Relaxed surfaces of BaYMg17 (R3m)

Miller indices refer to the conventional cell with roughly a = 10.4 Å, c = 15.4 Å. A slab's termination, or an adsorbate's site, needn't be the most stable one. Unless it was free, the lattice is the bulk crystal's, which may come from another functional.

A (10-11) slab (2 Ba, 34 Mg and 2 Y atoms), relaxed in RPBE with the first 19 atoms held:
38
Lattice="7.9961 0 0 -1.0472 7.9272 0 0 0 30.4249" pbc="T T F"
Mg 1.049 6.09 6.771
Mg -0.279 3.703 7.829
Mg 3.241 7.719 7.829
Mg 1.344 0.933 8.173
Mg 6.2 6.472 8.173
Y 3.535 3.911 8.449
Mg 6.263 1.519 9.328
Mg 1.267 5.899 9.896
Mg 3.361 1.244 10.564
Mg 0.762 2.811 10.615
Mg 6.155 4.433 10.564
Mg 4.261 6.803 10.615
Mg -0.711 7.632 11.353
Mg 3.224 4.183 11.744
Mg 0.285 4.713 12.973
Mg 2.313 7.027 12.973
Ba 5.895 1.841 13.255
Mg 1.896 2.006 13.401
Mg 5.209 5.785 13.401
Mg -0.282 7.256 14.54
Mg 3.229 0.598 15.738
Mg 6.779 4.648 15.738
Y 2.476 4.839 15.9
Mg 0.3 1.893 16.145
Mg 5.111 7.382 16.145
Mg 5.222 2.431 17.129
Mg 0.193 6.84 17.702
Mg 2.371 2.242 18.391
Mg 5.037 5.283 18.391
Mg -0.316 3.738 18.47
Mg 3.201 7.751 18.47
Mg 7.258 0.647 19.232
Mg 2.137 5.136 19.632
Mg 2.236 0.074 20.754
Mg 7.168 5.701 20.754
Mg 0.78 2.765 21.143
Mg 4.31 6.792 21.143
Ba 4.831 2.775 21.192

A (10-11) slab (2 Ba, 34 Mg and 2 Y atoms), relaxed in RPBE with the first 19 atoms held:
38
Lattice="7.9961 0 0 -1.0472 7.9272 0 0 0 30.4249" pbc="T T F"
Ba 4.841 2.766 6.735
Mg 0.788 2.752 6.776
Mg 4.324 6.786 6.776
Mg 2.246 0.061 7.166
Mg 7.183 5.692 7.166
Mg 2.153 5.122 8.292
Mg 7.282 0.626 8.705
Mg -0.313 3.728 9.446
Mg 3.212 7.749 9.446
Mg 2.358 2.222 9.526
Mg 5.055 5.298 9.526
Mg 0.231 6.807 10.25
Mg 5.209 2.443 10.77
Mg 0.285 1.894 11.785
Mg 5.108 7.397 11.785
Y 2.511 4.808 12.029
Mg 3.224 0.612 12.17
Mg 6.764 4.65 12.17
Mg -0.285 7.259 13.401
Mg 1.862 1.981 14.527
Mg 5.229 5.822 14.527
Ba 5.893 1.844 14.649
Mg 0.289 4.699 14.937
Mg 2.328 7.025 14.937
Mg 3.234 4.174 16.079
Mg -0.744 7.662 16.594
Mg 3.338 1.194 17.346
Mg 6.202 4.462 17.346
Mg 0.817 2.841 17.384
Mg 4.239 6.746 17.384
Mg 1.263 5.902 18.01
Mg 6.257 1.525 18.554
Y 3.561 3.887 19.437
Mg 1.339 0.931 19.775
Mg 6.201 6.478 19.775
Mg -0.342 3.694 20.126
Mg 3.242 7.783 20.126
Mg 1.078 6.064 21.13

A (10-11) slab with Cl added as an adsorbate (2 Ba, 1 Cl, 34 Mg and 2 Y atoms), relaxed in RPBE with the first 19 atoms held:
39
Lattice="7.9961 0 0 -1.0472 7.9272 0 0 0 30.4249" pbc="T T F"
Mg 1.049 6.09 6.771
Mg -0.279 3.703 7.829
Mg 3.241 7.719 7.829
Mg 1.344 0.933 8.173
Mg 6.2 6.472 8.173
Y 3.535 3.911 8.449
Mg 6.263 1.519 9.328
Mg 1.267 5.899 9.896
Mg 3.361 1.244 10.564
Mg 0.762 2.811 10.615
Mg 6.155 4.433 10.564
Mg 4.261 6.803 10.615
Mg -0.711 7.632 11.353
Mg 3.224 4.183 11.744
Mg 0.285 4.713 12.973
Mg 2.313 7.027 12.973
Ba 5.895 1.841 13.255
Mg 1.896 2.006 13.401
Mg 5.209 5.785 13.401
Mg -0.293 7.265 14.533
Mg 6.782 4.657 15.731
Mg 3.219 0.602 15.768
Y 2.479 4.845 15.934
Mg 0.294 1.886 16.177
Mg 5.105 7.395 16.154
Mg 5.194 2.472 17.148
Mg 0.19 6.843 17.685
Mg 5.062 5.337 18.426
Mg 2.353 2.231 18.464
Mg -0.305 3.777 18.457
Mg 3.202 7.759 18.511
Mg 7.265 0.665 19.249
Mg 2.153 5.164 19.65
Mg 7.207 5.728 20.78
Mg 2.232 0.09 20.857
Mg 0.735 2.82 21.123
Mg 4.354 6.797 21.224
Ba 4.842 2.791 21.272
Cl 4.109 0.22 22.906

A (10-11) slab with Cl added as an adsorbate (2 Ba, 1 Cl, 34 Mg and 2 Y atoms), relaxed in RPBE with the first 19 atoms held:
39
Lattice="7.9961 0 0 -1.0472 7.9272 0 0 0 30.4249" pbc="T T F"
Mg 1.049 6.09 6.771
Mg -0.279 3.703 7.829
Mg 3.241 7.719 7.829
Mg 1.344 0.933 8.173
Mg 6.2 6.472 8.173
Y 3.535 3.911 8.449
Mg 6.263 1.519 9.328
Mg 1.267 5.899 9.896
Mg 3.361 1.244 10.564
Mg 0.762 2.811 10.615
Mg 6.155 4.433 10.564
Mg 4.261 6.803 10.615
Mg -0.711 7.632 11.353
Mg 3.224 4.183 11.744
Mg 0.285 4.713 12.973
Mg 2.313 7.027 12.973
Ba 5.895 1.841 13.255
Mg 1.896 2.006 13.401
Mg 5.209 5.785 13.401
Mg -0.29 7.266 14.537
Mg 6.773 4.661 15.736
Mg 3.226 0.598 15.764
Y 2.478 4.858 15.926
Mg 0.301 1.898 16.164
Mg 5.107 7.384 16.173
Mg 5.211 2.456 17.142
Mg 0.183 6.84 17.674
Mg 2.379 2.296 18.419
Mg -0.308 3.775 18.454
Mg 5.016 5.305 18.46
Mg 3.195 7.766 18.53
Mg 7.234 0.662 19.199
Mg 2.122 5.185 19.705
Mg 2.072 0.09 20.675
Mg 7.153 5.681 20.773
Mg 0.732 2.802 21.119
Mg 4.314 6.829 21.29
Ba 4.811 2.717 21.363
Cl 4.807 0.281 23.199

A (10-11) slab with Cl added as an adsorbate (2 Ba, 1 Cl, 34 Mg and 2 Y atoms), relaxed in RPBE with the first 19 atoms held:
39
Lattice="7.9961 0 0 -1.0472 7.9272 0 0 0 30.4249" pbc="T T F"
Ba 4.841 2.766 6.735
Mg 0.788 2.752 6.776
Mg 4.324 6.786 6.776
Mg 2.246 0.061 7.166
Mg 7.183 5.692 7.166
Mg 2.153 5.122 8.292
Mg 7.282 0.626 8.705
Mg -0.313 3.728 9.446
Mg 3.212 7.749 9.446
Mg 2.358 2.222 9.526
Mg 5.055 5.298 9.526
Mg 0.231 6.807 10.25
Mg 5.209 2.443 10.77
Mg 0.285 1.894 11.785
Mg 5.108 7.397 11.785
Y 2.511 4.808 12.029
Mg 3.224 0.612 12.17
Mg 6.764 4.65 12.17
Mg -0.285 7.259 13.401
Mg 1.857 1.966 14.544
Mg 5.243 5.829 14.544
Ba 5.911 1.828 14.673
Mg 0.303 4.698 14.929
Mg 2.331 7.012 14.929
Mg 3.234 4.175 16.072
Mg -0.735 7.654 16.629
Mg 3.304 1.198 17.304
Mg 6.194 4.495 17.304
Mg 0.812 2.864 17.408
Mg 4.216 6.747 17.408
Mg 1.264 5.901 18.048
Mg 6.274 1.509 18.508
Y 3.598 3.855 19.563
Mg 1.301 0.918 19.75
Mg 6.209 6.517 19.75
Mg 4.225 0.067 20.078
Mg 7.436 3.73 20.078
Mg 1.128 6.021 21.114
Cl 2.93 4.441 22.066

A (10-11) slab with OH added as an adsorbate (2 Ba, 1 H, 34 Mg, 1 O and 2 Y atoms), relaxed in RPBE with the first 19 atoms held:
40
Lattice="7.9961 0 0 -1.0472 7.9272 0 0 0 30.4249" pbc="T T F"
Ba 4.841 2.766 6.735
Mg 0.788 2.752 6.776
Mg 4.324 6.786 6.776
Mg 2.246 0.061 7.166
Mg 7.183 5.692 7.166
Mg 2.153 5.122 8.292
Mg 7.282 0.626 8.705
Mg -0.313 3.728 9.446
Mg 3.212 7.749 9.446
Mg 2.358 2.222 9.526
Mg 5.055 5.298 9.526
Mg 0.231 6.807 10.25
Mg 5.209 2.443 10.77
Mg 0.285 1.894 11.785
Mg 5.108 7.397 11.785
Y 2.511 4.808 12.029
Mg 3.224 0.612 12.17
Mg 6.764 4.65 12.17
Mg -0.285 7.259 13.401
Mg 5.241 5.835 14.55
Mg 1.851 1.967 14.551
Ba 5.907 1.832 14.667
Mg 0.307 4.696 14.927
Mg 2.335 7.008 14.927
Mg 3.238 4.171 16.07
Mg -0.741 7.661 16.609
Mg 3.299 1.18 17.298
Mg 6.213 4.502 17.3
Mg 0.819 2.879 17.444
Mg 4.205 6.735 17.446
Mg 1.255 5.917 18.014
Mg 6.295 1.487 18.466
Y 3.617 3.839 19.574
Mg 1.309 0.898 19.765
Mg 6.233 6.509 19.768
Mg 4.246 0.172 20.132
Mg 7.32 3.686 20.135
Mg 1.273 5.888 21.073
O 2.749 4.523 21.501
H 2.675 3.913 22.253

A (10-11) slab with OH added as an adsorbate (2 Ba, 1 H, 34 Mg, 1 O and 2 Y atoms), relaxed in RPBE with the first 19 atoms held:
40
Lattice="7.9961 0 0 -1.0472 7.9272 0 0 0 30.4249" pbc="T T F"
Mg 1.049 6.09 6.771
Mg -0.279 3.703 7.829
Mg 3.241 7.719 7.829
Mg 1.344 0.933 8.173
Mg 6.2 6.472 8.173
Y 3.535 3.911 8.449
Mg 6.263 1.519 9.328
Mg 1.267 5.899 9.896
Mg 3.361 1.244 10.564
Mg 0.762 2.811 10.615
Mg 6.155 4.433 10.564
Mg 4.261 6.803 10.615
Mg -0.711 7.632 11.353
Mg 3.224 4.183 11.744
Mg 0.285 4.713 12.973
Mg 2.313 7.027 12.973
Ba 5.895 1.841 13.255
Mg 1.896 2.006 13.401
Mg 5.209 5.785 13.401
Mg -0.287 7.263 14.543
Mg 6.774 4.657 15.747
Mg 3.231 0.595 15.76
Y 2.49 4.855 15.922
Mg 0.289 1.912 16.138
Mg 5.127 7.401 16.172
Mg 5.224 2.454 17.155
Mg 0.205 6.831 17.715
Mg 2.348 2.231 18.374
Mg 5.081 5.308 18.434
Mg -0.292 3.732 18.506
Mg 3.211 7.772 18.524
Mg 7.282 0.659 19.279
Mg 2.168 5.141 19.653
Mg 2.238 0.059 20.825
Mg 7.21 5.666 20.843
Mg 0.777 2.787 21.228
Ba 4.733 2.751 21.246
Mg 4.382 6.756 21.16
O 2.231 1.666 22.185
H 2.074 1.399 23.106
